Relaxed point defects in Hf5N2 (C2/c)

Each is one defect in a periodic cell, named by the atoms that it adds and removes. Nearby atoms may have rearranged, and its site needn't be the most stable one. Unless it was free, the lattice is the bulk crystal's, which may come from another functional.

Ag in place of one Hf atom (AgHf59N24), relaxed in r2SCAN:
84
Lattice="3.0547 0 -11.8016 8.6277 -8.2537 -5.8961 -8.6277 -8.2537 5.8961" pbc="T T T"
Hf 6.48 -10.585 -13.93
Hf 6.509 -5.09 -13.921
N 8.473 -9.63 -13.592
N 5.501 -12.367 -12.972
N 5.495 -6.85 -12.967
Hf 7.482 -7.854 -12.629
Hf 4.568 -14.161 -12.018
Hf 4.566 -8.655 -12.027
Hf 4.558 -3.157 -12.008
Hf 5.726 -11.407 -10.976
Hf 5.723 -5.9 -10.978
N 7.715 -6.902 -10.644
Hf 2.674 -16.031 -10.336
Hf 2.672 -10.494 -10.332
Hf 2.661 -5.005 -10.332
N 4.735 -9.62 -10.036
N 4.729 -4.132 -10.01
Hf 6.742 -8.649 -9.677
Hf 3.807 -13.333 -9.077
Hf 3.807 -7.819 -9.067
Hf 3.769 -2.344 -9.058
Hf 0.746 -3.184 -8.668
Hf 0.792 -14.218 -8.647
Hf 0.795 -8.675 -8.604
Hf 4.972 -10.527 -8.054
Hf -2.132 -7.876 -7.956
Hf 4.953 -5.07 -8.02
N -0.096 -12.409 -7.655
N 6.957 -9.61 -7.673
N -0.149 -6.865 -7.68
Hf 1.905 -5.973 -7.379
Hf 1.867 -0.495 -7.41
Hf 1.946 -11.51 -7.346
N 4.019 -12.31 -7.103
N -3.126 -9.644 -7.058
N 3.97 -6.848 -7.07
Hf -1.115 -10.605 -6.707
Hf 5.963 -7.828 -6.728
Hf -1.135 -5.082 -6.722
Ag 2.913 -14.368 -6.392
Hf 3.033 -8.654 -6.129
Hf 3.048 -3.125 -6.094
Hf 0.021 -7.843 -5.674
Hf 0.036 -2.342 -5.684
Hf 0.019 -13.354 -5.644
Hf 4.151 -11.4 -5.093
Hf -2.905 -8.671 -5.066
Hf 4.193 -5.911 -5.075
N -0.914 -9.641 -4.719
N 6.183 -6.89 -4.732
N -0.91 -4.137 -4.735
Hf 1.173 -15.998 -4.422
Hf 1.143 -10.504 -4.414
Hf 1.154 -5.007 -4.424
N 3.202 -9.635 -4.128
N -3.904 -6.897 -4.127
N 3.225 -4.133 -4.108
Hf -1.901 -11.416 -3.767
Hf 5.196 -8.676 -3.789
Hf -1.907 -5.918 -3.771
Hf 2.27 -13.364 -3.181
Hf 2.276 -7.835 -3.17
Hf 2.283 -2.353 -3.155
Hf -0.723 -14.162 -2.738
Hf -0.744 -8.662 -2.719
Hf -0.749 -3.159 -2.737
Hf -3.659 -7.857 -2.136
N -1.677 -12.366 -1.773
N -1.676 -6.859 -1.78
Hf 0.385 -11.502 -1.469
Hf 0.382 -5.973 -1.474
Hf 0.385 -0.491 -1.478
N -4.674 -9.559 -1.153
Hf -2.692 -5.076 -0.857
Hf -2.664 -10.585 -0.818
Hf -1.507 -13.337 0.232
Hf -1.512 -7.836 0.219
Hf -1.524 -2.339 0.223
Hf -4.412 -8.639 0.853
N -2.516 -4.19 1.124
N -2.453 -9.625 1.187
N -5.452 -6.92 1.892
Hf -3.397 -11.423 2.143
Hf -3.429 -5.965 2.153

Ag in place of one N atom (AgHf60N23), relaxed in r2SCAN:
84
Lattice="3.0547 0 -11.8016 8.6277 -8.2537 -5.8961 -8.6277 -8.2537 5.8961" pbc="T T T"
Hf 11.087 -8.065 -16.162
Hf 6.463 -10.565 -13.896
Hf 6.49 -5.101 -13.925
N 8.463 -9.603 -13.549
N 5.482 -12.362 -13.014
N 5.503 -6.866 -12.954
Hf 4.466 -14.227 -12.759
Hf 7.487 -7.833 -12.608
Hf 4.573 -8.681 -12.013
Hf 4.573 -3.19 -11.999
Hf 5.715 -5.925 -10.963
Hf 5.629 -11.503 -10.944
N 7.725 -6.906 -10.627
Hf 2.688 -10.466 -10.287
Hf 2.668 -5.016 -10.304
N 4.744 -9.621 -10.018
N 4.723 -4.154 -10.011
Hf 6.73 -8.698 -9.691
Hf 3.806 -7.809 -9.067
Hf 3.811 -2.361 -9.028
Hf 3.598 -13.038 -8.916
Hf 0.791 -14.186 -8.598
Hf 0.788 -8.664 -8.617
Hf 0.768 -3.145 -8.633
Hf -2.117 -7.873 -8.053
Hf 4.928 -10.519 -8.006
Hf 4.958 -5.081 -8.003
N -0.142 -12.384 -7.665
N 6.934 -9.615 -7.695
N -0.132 -6.851 -7.69
Hf 1.92 -5.971 -7.377
Hf 1.863 -11.44 -7.287
Hf 1.892 -0.518 -7.331
N -3.126 -9.64 -7.077
N 3.979 -6.848 -7.059
N 3.98 -12.313 -6.979
Hf -1.148 -5.094 -6.752
Hf -1.129 -10.625 -6.737
Hf 5.98 -7.843 -6.726
Hf 3.041 -14.19 -6.136
Hf 3.039 -8.625 -6.099
Hf 3.034 -3.169 -6.098
Hf 0.019 -13.365 -5.684
Hf 0.031 -7.866 -5.695
Hf -0.011 -2.363 -5.663
Hf -2.831 -8.822 -5.08
Hf 4.227 -5.905 -5.071
Hf 4.197 -11.384 -5.035
N -0.943 -4.16 -4.758
N -0.877 -9.667 -4.709
N 6.208 -6.898 -4.719
Ag -4.024 -6.532 -4.476
Hf 1.162 -15.991 -4.369
Hf 1.161 -10.484 -4.425
Hf 1.183 -5.01 -4.422
N 3.193 -9.601 -4.096
N 3.231 -4.147 -4.108
Hf -1.911 -11.439 -3.787
Hf 5.161 -8.654 -3.746
Hf -1.598 -5.939 -3.68
Hf 2.336 -13.258 -3.355
Hf 2.249 -7.821 -3.151
Hf 2.27 -2.359 -3.173
Hf -0.811 -14.101 -2.786
Hf -0.747 -8.694 -2.692
Hf -0.759 -3.172 -2.735
Hf -3.656 -7.899 -1.992
N -1.691 -12.339 -1.781
N -1.656 -6.87 -1.728
Hf 0.365 -11.481 -1.505
Hf 0.408 -5.974 -1.43
Hf 0.392 -0.563 -1.435
N -4.652 -9.664 -1.14
Hf -2.651 -5.056 -0.853
Hf -2.645 -10.605 -0.79
Hf -1.418 -13.396 0.207
Hf -1.521 -7.848 0.248
Hf -1.527 -2.364 0.186
Hf -4.429 -8.694 0.854
N -2.434 -9.671 1.2
N -2.448 -4.142 1.164
N -5.38 -6.884 1.755
Hf -3.39 -11.451 2.141
Hf -3.392 -5.939 2.104
